Relaxed structures from a DFT study of these cases:
- the reaction SiMe3(OMe) → SiMe3* + OMe* (SiMe3(OMe) = methoxytrimethylsilane) on bare Mo(110)
- methoxytrimethylsilane adsorbed on bare Mo(110)
- the reaction SiMe3(OMe) → C4H11OSi* + H* (by C-H scission; SiMe3(OMe) = methoxytrimethylsilane) on bare Mo(110)

They can include metastable forms and reference structures, such as a clean host or a free molecule. Learned potentials proposed many of the starting structures, and made any amorphous part.

A slab (C4H12Mo64OSi), relaxed in r2SCAN+rVV10 with the first 32 atoms held:
82
Lattice="10.8912 0 0 -3.6304 10.2683 0 0 0 27.5" pbc="T T F"
Mo 0.908 1.284 6
Mo 3.63 1.284 6
Mo 6.353 1.284 6
Mo 9.076 1.284 6
Mo 0 3.851 6
Mo 2.723 3.851 6
Mo 5.446 3.851 6
Mo 8.168 3.851 6
Mo -0.908 6.418 6
Mo 1.815 6.418 6
Mo 4.538 6.418 6
Mo 7.261 6.418 6
Mo -1.815 8.985 6
Mo 0.908 8.985 6
Mo 3.63 8.985 6
Mo 6.353 8.985 6
Mo 0 0 8.223
Mo 2.723 0 8.223
Mo 5.446 0 8.223
Mo 8.168 0 8.223
Mo -0.908 2.567 8.223
Mo 1.815 2.567 8.223
Mo 4.538 2.567 8.223
Mo 7.261 2.567 8.223
Mo -1.815 5.134 8.223
Mo 0.908 5.134 8.223
Mo 3.63 5.134 8.223
Mo 6.353 5.134 8.223
Mo -2.723 7.701 8.223
Mo 0 7.701 8.223
Mo 2.723 7.701 8.223
Mo 5.446 7.701 8.223
Mo 3.631 1.283 10.444
Mo 5.447 3.85 10.444
Mo 7.261 6.417 10.444
Mo -1.816 8.987 10.445
Mo 0.91 1.282 10.455
Mo 6.352 1.286 10.452
Mo 9.075 1.282 10.461
Mo 0 3.852 10.454
Mo 2.717 3.854 10.455
Mo 8.167 3.852 10.455
Mo -0.902 6.413 10.457
Mo 1.816 6.42 10.46
Mo 4.524 6.426 10.461
Mo 0.921 8.975 10.46
Mo 3.628 8.979 10.455
Mo 6.356 8.984 10.452
Mo 2.723 0.001 12.595
Mo 5.444 0.019 12.562
Mo 8.179 0.01 12.581
Mo 1.823 2.546 12.571
Mo 4.536 2.568 12.592
Mo 7.256 2.574 12.588
Mo 9.974 2.557 12.588
Mo 0.901 5.13 12.64
Mo 3.657 5.123 12.555
Mo 6.354 5.133 12.594
Mo 9.055 5.133 12.575
Mo -2.723 7.699 12.591
Mo -0.02 7.723 12.555
Mo 5.459 7.706 12.564
Mo -3.624 10.264 12.591
Mo 2.726 7.704 12.716
H 1.74 4.693 14.725
H 0.26 5.788 14.794
O 2.692 7.768 15.041
H 4.321 9.042 15.214
C 1.101 5.341 15.363
H 2.723 9.81 15.439
C 3.324 8.921 15.646
H 0.643 4.669 16.094
Si 2.113 6.655 16.198
H 4.202 5.37 16.259
H 3.418 8.788 16.727
H 0.235 8.123 16.797
C 3.594 5.884 17.01
C 1.002 7.587 17.364
H 4.233 6.611 17.515
H 3.282 5.143 17.751
H 0.49 6.882 18.024
H 1.522 8.309 17.994

A slab (C4H12Mo64OSi), relaxed in r2SCAN+rVV10 with the first 32 atoms held:
82
Lattice="10.8912 0 0 -3.6304 10.2683 0 0 0 27.5" pbc="T T F"
Mo 0.908 1.284 6
Mo 3.63 1.284 6
Mo 6.353 1.284 6
Mo 9.076 1.284 6
Mo 0 3.851 6
Mo 2.723 3.851 6
Mo 5.446 3.851 6
Mo 8.168 3.851 6
Mo -0.908 6.418 6
Mo 1.815 6.418 6
Mo 4.538 6.418 6
Mo 7.261 6.418 6
Mo -1.815 8.985 6
Mo 0.908 8.985 6
Mo 3.63 8.985 6
Mo 6.353 8.985 6
Mo 0 0 8.223
Mo 2.723 0 8.223
Mo 5.446 0 8.223
Mo 8.168 0 8.223
Mo -0.908 2.567 8.223
Mo 1.815 2.567 8.223
Mo 4.538 2.567 8.223
Mo 7.261 2.567 8.223
Mo -1.815 5.134 8.223
Mo 0.908 5.134 8.223
Mo 3.63 5.134 8.223
Mo 6.353 5.134 8.223
Mo -2.723 7.701 8.223
Mo 0 7.701 8.223
Mo 2.723 7.701 8.223
Mo 5.446 7.701 8.223
Mo 6.353 1.283 10.448
Mo 8.17 3.848 10.445
Mo -0.909 6.418 10.443
Mo 0.906 8.985 10.444
Mo 0.907 1.285 10.46
Mo 3.631 1.282 10.456
Mo 9.073 1.283 10.453
Mo -0.001 3.852 10.453
Mo 2.725 3.851 10.456
Mo 5.441 3.855 10.459
Mo 1.819 6.414 10.453
Mo 4.537 6.419 10.461
Mo 7.249 6.426 10.462
Mo -1.813 8.985 10.453
Mo 3.643 8.975 10.46
Mo 6.349 8.981 10.455
Mo 0.002 0.024 12.574
Mo 2.731 0.005 12.588
Mo 5.447 0.006 12.588
Mo 8.181 0.005 12.579
Mo 4.541 2.55 12.581
Mo 1.812 2.557 12.587
Mo 7.261 2.565 12.59
Mo 9.976 2.574 12.593
Mo -1.81 5.129 12.59
Mo 0.885 5.137 12.57
Mo 3.628 5.122 12.637
Mo 6.379 5.114 12.555
Mo -2.697 7.705 12.568
Mo 0.008 7.703 12.586
Mo 2.709 7.723 12.56
Mo 5.431 7.707 12.7
H 2.896 5.714 14.717
H 4.448 4.767 14.927
O 5.723 7.449 15.014
H 7.79 7.565 14.989
H 6.933 9.11 15.328
C 3.71 5.427 15.419
C 6.938 8.033 15.51
H 2.763 8.566 15.534
Si 4.536 6.936 16.128
H 3.22 4.819 16.185
C 3.344 8.323 16.429
H 7.063 7.83 16.575
H 3.866 9.235 16.734
H 2.641 8.055 17.223
H 6.192 5.721 17.532
C 5.381 6.43 17.712
H 4.64 5.924 18.338
H 5.773 7.267 18.291

A slab (C4H12Mo64OSi), relaxed in r2SCAN+rVV10 with the first 32 atoms held:
82
Lattice="10.8912 0 0 -3.6304 10.2683 0 0 0 27.5" pbc="T T F"
Mo 0.908 1.284 6
Mo 3.63 1.284 6
Mo 6.353 1.284 6
Mo 9.076 1.284 6
Mo 0 3.851 6
Mo 2.723 3.851 6
Mo 5.446 3.851 6
Mo 8.168 3.851 6
Mo -0.908 6.418 6
Mo 1.815 6.418 6
Mo 4.538 6.418 6
Mo 7.261 6.418 6
Mo -1.815 8.985 6
Mo 0.908 8.985 6
Mo 3.63 8.985 6
Mo 6.353 8.985 6
Mo 0 0 8.223
Mo 2.723 0 8.223
Mo 5.446 0 8.223
Mo 8.168 0 8.223
Mo -0.908 2.567 8.223
Mo 1.815 2.567 8.223
Mo 4.538 2.567 8.223
Mo 7.261 2.567 8.223
Mo -1.815 5.134 8.223
Mo 0.908 5.134 8.223
Mo 3.63 5.134 8.223
Mo 6.353 5.134 8.223
Mo -2.723 7.701 8.223
Mo 0 7.701 8.223
Mo 2.723 7.701 8.223
Mo 5.446 7.701 8.223
Mo 6.356 1.283 10.449
Mo 8.165 3.852 10.448
Mo 7.263 6.418 10.448
Mo 0.911 1.284 10.456
Mo 3.634 1.282 10.451
Mo 9.079 1.288 10.457
Mo -0.001 3.854 10.453
Mo 2.717 3.857 10.459
Mo 5.431 3.861 10.461
Mo -0.901 6.414 10.451
Mo 1.828 6.404 10.466
Mo 4.537 6.414 10.456
Mo -1.818 8.984 10.453
Mo 0.906 8.986 10.451
Mo 3.626 8.983 10.454
Mo 6.35 8.984 10.459
Mo 5.446 0.001 12.592
Mo 8.164 0.009 12.6
Mo 1.811 2.532 12.563
Mo 4.534 2.544 12.563
Mo 7.262 2.556 12.587
Mo 9.969 2.557 12.582
Mo 0.892 5.127 12.63
Mo 6.374 5.13 12.579
Mo 9.065 5.133 12.569
Mo -2.718 7.708 12.589
Mo -0.004 7.718 12.573
Mo 2.734 7.722 12.571
Mo 5.457 7.735 12.567
Mo -3.627 10.267 12.596
Mo -0.907 10.259 12.597
Mo 3.636 5.148 12.69
H 0.796 4.232 14.765
H 5.927 4.675 14.88
O 3.899 5.112 14.999
H 1.039 6.022 15
H 5.514 6.372 15.35
C 1.079 5.032 15.481
C 5.242 5.321 15.461
H 2.856 2.297 15.815
Si 2.756 4.726 16.205
H 0.291 5.019 16.24
H 5.35 5.018 16.507
C 3.01 2.951 16.679
H 4.019 2.766 17.055
H 3.036 6.933 17.272
H 2.304 2.65 17.458
C 3.018 5.9 17.628
H 3.932 5.718 18.194
H 2.18 5.808 18.324

A slab (C4H12Mo64OSi), relaxed in r2SCAN+rVV10 with the first 32 atoms held:
82
Lattice="10.8912 0 0 -3.6304 10.2683 0 0 0 27.5" pbc="T T F"
Mo 0.908 1.284 6
Mo 3.63 1.284 6
Mo 6.353 1.284 6
Mo 9.076 1.284 6
Mo 0 3.851 6
Mo 2.723 3.851 6
Mo 5.446 3.851 6
Mo 8.168 3.851 6
Mo -0.908 6.418 6
Mo 1.815 6.418 6
Mo 4.538 6.418 6
Mo 7.261 6.418 6
Mo -1.815 8.985 6
Mo 0.908 8.985 6
Mo 3.63 8.985 6
Mo 6.353 8.985 6
Mo 0 0 8.223
Mo 2.723 0 8.223
Mo 5.446 0 8.223
Mo 8.168 0 8.223
Mo -0.908 2.567 8.223
Mo 1.815 2.567 8.223
Mo 4.538 2.567 8.223
Mo 7.261 2.567 8.223
Mo -1.815 5.134 8.223
Mo 0.908 5.134 8.223
Mo 3.63 5.134 8.223
Mo 6.353 5.134 8.223
Mo -2.723 7.701 8.223
Mo 0 7.701 8.223
Mo 2.723 7.701 8.223
Mo 5.446 7.701 8.223
Mo 3.63 1.283 10.447
Mo 5.447 3.849 10.445
Mo 7.26 6.418 10.444
Mo -1.817 8.985 10.444
Mo 0.908 1.282 10.456
Mo 6.351 1.284 10.453
Mo 9.075 1.284 10.46
Mo 0.002 3.851 10.456
Mo 2.718 3.854 10.46
Mo 8.167 3.852 10.453
Mo -0.903 6.414 10.454
Mo 1.816 6.419 10.462
Mo 4.526 6.426 10.462
Mo 0.921 8.974 10.46
Mo 3.625 8.981 10.455
Mo 6.356 8.985 10.452
Mo 0.007 0.003 12.588
Mo 2.724 0.003 12.588
Mo 5.456 0.004 12.578
Mo 8.171 0.021 12.576
Mo 1.818 2.548 12.58
Mo 4.538 2.563 12.591
Mo 7.253 2.573 12.593
Mo 9.979 2.556 12.586
Mo 0.906 5.121 12.639
Mo 3.657 5.114 12.556
Mo 6.358 5.129 12.592
Mo 9.052 5.136 12.57
Mo -2.718 7.701 12.587
Mo -0.016 7.721 12.56
Mo 5.469 7.705 12.566
Mo 2.708 7.703 12.703
H 0.165 5.68 14.713
H 1.743 4.768 14.903
O 2.969 7.466 15.023
H 5.033 7.642 15.045
H 4.128 9.164 15.334
C 0.991 5.405 15.406
C 4.158 8.092 15.539
H -0.003 8.532 15.498
Si 1.781 6.929 16.124
H 0.521 4.778 16.169
C 0.555 8.289 16.408
H 4.258 7.914 16.61
H 1.047 9.207 16.74
H -0.168 7.996 17.175
H 3.455 5.759 17.547
C 2.618 6.44 17.718
H 1.884 5.906 18.329
H 2.973 7.285 18.308

A slab (C4H12Mo64OSi), relaxed in r2SCAN+rVV10 with the first 32 atoms held:
82
Lattice="10.8912 0 0 -3.6304 10.2683 0 0 0 27.5" pbc="T T F"
Mo 0.908 1.284 6
Mo 3.63 1.284 6
Mo 6.353 1.284 6
Mo 9.076 1.284 6
Mo 0 3.851 6
Mo 2.723 3.851 6
Mo 5.446 3.851 6
Mo 8.168 3.851 6
Mo -0.908 6.418 6
Mo 1.815 6.418 6
Mo 4.538 6.418 6
Mo 7.261 6.418 6
Mo -1.815 8.985 6
Mo 0.908 8.985 6
Mo 3.63 8.985 6
Mo 6.353 8.985 6
Mo 0 0 8.223
Mo 2.723 0 8.223
Mo 5.446 0 8.223
Mo 8.168 0 8.223
Mo -0.908 2.567 8.223
Mo 1.815 2.567 8.223
Mo 4.538 2.567 8.223
Mo 7.261 2.567 8.223
Mo -1.815 5.134 8.223
Mo 0.908 5.134 8.223
Mo 3.63 5.134 8.223
Mo 6.353 5.134 8.223
Mo -2.723 7.701 8.223
Mo 0 7.701 8.223
Mo 2.723 7.701 8.223
Mo 5.446 7.701 8.223
Mo 9.079 1.283 10.449
Mo -0.002 3.852 10.448
Mo -0.905 6.417 10.449
Mo 3.627 8.986 10.449
Mo 0.911 1.288 10.458
Mo 3.633 1.283 10.456
Mo 6.357 1.283 10.451
Mo 2.723 3.853 10.454
Mo 5.44 3.856 10.457
Mo 8.154 3.86 10.461
Mo 1.822 6.414 10.451
Mo 4.551 6.404 10.466
Mo 7.259 6.413 10.456
Mo -1.82 8.983 10.458
Mo 0.904 8.983 10.453
Mo 6.348 8.984 10.454
Mo 10.884 0.011 12.6
Mo 4.533 2.534 12.565
Mo 7.255 2.546 12.564
Mo 1.801 2.556 12.585
Mo 9.985 2.558 12.587
Mo -1.796 5.13 12.579
Mo 0.898 5.134 12.571
Mo 3.617 5.127 12.626
Mo -2.711 7.735 12.564
Mo 0.007 7.709 12.589
Mo 2.718 7.716 12.571
Mo 5.457 7.725 12.57
Mo -0.901 10.267 12.598
Mo 1.815 10.259 12.597
Mo 4.537 10.267 12.592
Mo 6.357 5.147 12.692
H 3.494 4.29 14.778
H 8.648 4.758 14.888
O 6.612 5.163 15.002
H 3.76 6.065 15.072
H 8.205 6.463 15.295
C 7.954 5.411 15.449
C 3.799 5.062 15.517
H 5.529 2.292 15.717
Si 5.485 4.711 16.202
H 3.025 5.026 16.29
H 8.073 5.153 16.504
C 5.747 2.917 16.59
H 6.779 2.715 16.888
H 5.093 2.593 17.404
H 5.823 6.856 17.387
C 5.767 5.805 17.685
H 6.665 5.562 18.254
H 4.916 5.704 18.364

A slab (C4H12Mo64OSi), relaxed in r2SCAN+rVV10 with the first 32 atoms held:
82
Lattice="10.8912 0 0 -3.6304 10.2683 0 0 0 27.5" pbc="T T F"
Mo 0.908 1.284 6
Mo 3.63 1.284 6
Mo 6.353 1.284 6
Mo 9.076 1.284 6
Mo 0 3.851 6
Mo 2.723 3.851 6
Mo 5.446 3.851 6
Mo 8.168 3.851 6
Mo -0.908 6.418 6
Mo 1.815 6.418 6
Mo 4.538 6.418 6
Mo 7.261 6.418 6
Mo -1.815 8.985 6
Mo 0.908 8.985 6
Mo 3.63 8.985 6
Mo 6.353 8.985 6
Mo 0 0 8.223
Mo 2.723 0 8.223
Mo 5.446 0 8.223
Mo 8.168 0 8.223
Mo -0.908 2.567 8.223
Mo 1.815 2.567 8.223
Mo 4.538 2.567 8.223
Mo 7.261 2.567 8.223
Mo -1.815 5.134 8.223
Mo 0.908 5.134 8.223
Mo 3.63 5.134 8.223
Mo 6.353 5.134 8.223
Mo -2.723 7.701 8.223
Mo 0 7.701 8.223
Mo 2.723 7.701 8.223
Mo 5.446 7.701 8.223
Mo -0.909 6.42 10.45
Mo 0.91 8.983 10.448
Mo 3.629 8.986 10.449
Mo 0.907 1.287 10.457
Mo 3.633 1.284 10.453
Mo 6.348 1.288 10.451
Mo 9.076 1.28 10.453
Mo 2.73 3.847 10.458
Mo 8.171 3.849 10.45
Mo -0.002 3.854 10.451
Mo 5.429 3.858 10.466
Mo 1.83 6.408 10.462
Mo 4.535 6.415 10.457
Mo 7.261 6.413 10.453
Mo -1.814 8.989 10.458
Mo 6.354 8.982 10.458
Mo 8.172 0.008 12.59
Mo 10.889 0.002 12.596
Mo 1.784 2.554 12.565
Mo 4.534 2.557 12.624
Mo 7.279 2.568 12.57
Mo 9.977 2.563 12.598
Mo -1.814 5.136 12.589
Mo 0.89 5.121 12.564
Mo 6.369 5.153 12.574
Mo -2.712 7.699 12.599
Mo -0.012 7.699 12.584
Mo 2.711 7.719 12.582
Mo 5.474 7.724 12.564
Mo -0.913 10.253 12.583
Mo 1.819 10.259 12.569
Mo 3.645 5.142 12.691
H 5.241 2.584 14.812
H 2.372 7.082 14.882
H 3.452 2.372 15.048
O 3.535 5.379 15.02
H 4.109 7.372 15.282
C 4.392 2.684 15.522
C 3.248 6.719 15.45
H 6.613 5.087 15.627
Si 4.302 4.408 16.196
H 4.602 1.951 16.307
C 5.988 5.109 16.527
H 2.964 6.735 16.506
H 5.947 6.144 16.875
H 6.499 4.52 17.293
H 2.188 4.209 17.467
C 3.23 4.415 17.721
H 3.268 5.35 18.283
H 3.567 3.622 18.394

A slab (C4H12Mo64OSi), relaxed in r2SCAN+rVV10 with the first 32 atoms held:
82
Lattice="10.8912 0 0 -3.6304 10.2683 0 0 0 27.5" pbc="T T F"
Mo 0.908 1.284 6
Mo 3.63 1.284 6
Mo 6.353 1.284 6
Mo 9.076 1.284 6
Mo 0 3.851 6
Mo 2.723 3.851 6
Mo 5.446 3.851 6
Mo 8.168 3.851 6
Mo -0.908 6.418 6
Mo 1.815 6.418 6
Mo 4.538 6.418 6
Mo 7.261 6.418 6
Mo -1.815 8.985 6
Mo 0.908 8.985 6
Mo 3.63 8.985 6
Mo 6.353 8.985 6
Mo 0 0 8.223
Mo 2.723 0 8.223
Mo 5.446 0 8.223
Mo 8.168 0 8.223
Mo -0.908 2.567 8.223
Mo 1.815 2.567 8.223
Mo 4.538 2.567 8.223
Mo 7.261 2.567 8.223
Mo -1.815 5.134 8.223
Mo 0.908 5.134 8.223
Mo 3.63 5.134 8.223
Mo 6.353 5.134 8.223
Mo -2.723 7.701 8.223
Mo 0 7.701 8.223
Mo 2.723 7.701 8.223
Mo 5.446 7.701 8.223
Mo 6.351 1.301 10.426
Mo 8.17 3.849 10.442
Mo -0.925 6.414 10.425
Mo 4.548 6.41 10.449
Mo 0.907 1.284 10.455
Mo 3.637 1.282 10.458
Mo 9.073 1.283 10.455
Mo 5.435 3.85 10.45
Mo -0.001 3.853 10.456
Mo 2.727 3.856 10.455
Mo 1.82 6.42 10.471
Mo 7.258 6.428 10.451
Mo -1.811 8.981 10.459
Mo 0.906 8.986 10.461
Mo 3.631 8.98 10.471
Mo 6.35 8.979 10.455
Mo 0 0.005 12.593
Mo 5.421 0.014 12.629
Mo 8.166 0.033 12.557
Mo 2.632 0.064 12.592
Mo 4.555 2.514 12.574
Mo 1.809 2.566 12.592
Mo 7.249 2.564 12.58
Mo 9.97 2.576 12.589
Mo -1.816 5.146 12.581
Mo 0.876 5.127 12.556
Mo 6.366 5.126 12.579
Mo -2.668 7.702 12.573
Mo -0.021 7.719 12.63
Mo 2.773 7.667 12.582
Mo 3.607 5.136 12.706
Mo 5.435 7.723 12.707
O 1.461 8.595 14.001
H 2.712 4.971 14.647
H 5.29 8.622 14.648
Si 5.251 5.914 14.802
C 3.543 5.236 15.355
C 5.324 7.75 15.356
C 1.445 8.612 15.434
H 1.349 7.588 15.8
H 2.371 9.066 15.795
H 0.59 9.204 15.768
H 6.443 3.987 15.879
H 3.71 4.312 15.914
H 7.467 5.428 15.876
H 6.253 7.903 15.909
C 6.445 5.07 16.013
H 3.083 5.98 16.012
H 4.473 7.935 16.017
H 6.128 5.297 17.037

A slab (C4H12Mo64OSi), relaxed in r2SCAN+rVV10 with the first 32 atoms held:
82
Lattice="10.8912 0 0 -3.6304 10.2683 0 0 0 27.5" pbc="T T F"
Mo 0.908 1.284 6
Mo 3.63 1.284 6
Mo 6.353 1.284 6
Mo 9.076 1.284 6
Mo 0 3.851 6
Mo 2.723 3.851 6
Mo 5.446 3.851 6
Mo 8.168 3.851 6
Mo -0.908 6.418 6
Mo 1.815 6.418 6
Mo 4.538 6.418 6
Mo 7.261 6.418 6
Mo -1.815 8.985 6
Mo 0.908 8.985 6
Mo 3.63 8.985 6
Mo 6.353 8.985 6
Mo 0 0 8.223
Mo 2.723 0 8.223
Mo 5.446 0 8.223
Mo 8.168 0 8.223
Mo -0.908 2.567 8.223
Mo 1.815 2.567 8.223
Mo 4.538 2.567 8.223
Mo 7.261 2.567 8.223
Mo -1.815 5.134 8.223
Mo 0.908 5.134 8.223
Mo 3.63 5.134 8.223
Mo 6.353 5.134 8.223
Mo -2.723 7.701 8.223
Mo 0 7.701 8.223
Mo 2.723 7.701 8.223
Mo 5.446 7.701 8.223
Mo 2.712 3.846 10.443
Mo 8.164 3.846 10.449
Mo -0.909 6.416 10.443
Mo 0.906 8.988 10.447
Mo 6.352 8.996 10.449
Mo 0.908 1.282 10.459
Mo 3.625 1.284 10.451
Mo 6.357 1.286 10.452
Mo 9.081 1.282 10.451
Mo 0 3.85 10.453
Mo 5.434 3.853 10.463
Mo 1.82 6.413 10.451
Mo 4.542 6.412 10.47
Mo 7.258 6.425 10.455
Mo -1.811 8.986 10.457
Mo 3.637 8.988 10.456
Mo 2.725 0.015 12.587
Mo 1.814 2.553 12.586
Mo 4.524 2.573 12.59
Mo 7.273 2.563 12.595
Mo 9.977 2.572 12.585
Mo 0.907 5.138 12.583
Mo 9.071 5.141 12.578
Mo -2.693 7.707 12.569
Mo -0.004 7.699 12.592
Mo 2.68 7.744 12.573
Mo 5.428 7.684 12.635
Mo 1.823 10.266 12.585
Mo 4.54 10.262 12.592
Mo 7.252 10.265 12.592
Mo 3.565 5.161 12.656
Mo 6.379 5.19 12.656
H 5.983 3.467 13.686
C 5.424 6.134 14.479
O 4.095 5.556 14.737
H 5.358 7.215 14.777
H 6.149 5.706 15.186
H 1.49 4.024 15.551
H 4.189 2.654 15.927
H 1.303 5.75 15.884
C 1.788 4.832 16.227
Si 3.628 5.029 16.289
H 5.591 3.527 16.548
C 4.506 3.429 16.632
H 1.396 4.593 17.22
H 3.706 7.34 17.152
C 4.134 6.382 17.46
H 5.217 6.5 17.523
H 4.281 3.073 17.641
H 3.768 6.165 18.467
